Relaxed structures: Fm-3m Ac(111) on R-3m B6O(10-11)

7 cells of Ac(111) on 4 of B6O(10-11), with [2-31] along [1-10-1]; the film is strained by +1.5% and −4.6% in the plane and +0.7% along its normal. The learned potential PET-MAD placed the film on the substrate, for up to three pairs of terminations. DFT then relaxed up to 6 Å on each side of the interface, with the rest of the substrate held and the rest of the film rigid, and the same atoms of each slab alone.

The strained slab of Fm-3m Ac(111) alone (Ac28), relaxed in r2SCAN+rVV10:
28
Lattice="10.2609 0 0 4.6344 9.1546 0 0 0 23.04" pbc="T T F"
Ac 5.777 0.185 6.704
Ac 2.042 1.492 6.704
Ac 8.567 2.801 6.704
Ac 4.831 4.108 6.703
Ac 11.357 5.416 6.704
Ac 7.622 6.724 6.703
Ac 14.147 8.031 6.703
Ac 8.092 0.62 9.833
Ac 4.356 1.927 9.833
Ac 10.882 3.235 9.833
Ac 7.145 4.543 9.833
Ac 3.41 5.851 9.833
Ac 9.935 7.159 9.833
Ac 6.2 8.466 9.833
Ac 10.686 1.01 13.134
Ac 6.95 2.318 13.134
Ac 3.215 3.626 13.134
Ac 9.74 4.933 13.134
Ac 6.005 6.241 13.134
Ac 12.53 7.549 13.134
Ac 8.795 8.857 13.134
Ac 6.454 0.086 16.241
Ac 2.718 1.393 16.241
Ac 9.244 2.701 16.241
Ac 5.508 4.009 16.241
Ac 12.033 5.317 16.241
Ac 8.298 6.625 16.241
Ac 4.562 7.933 16.241
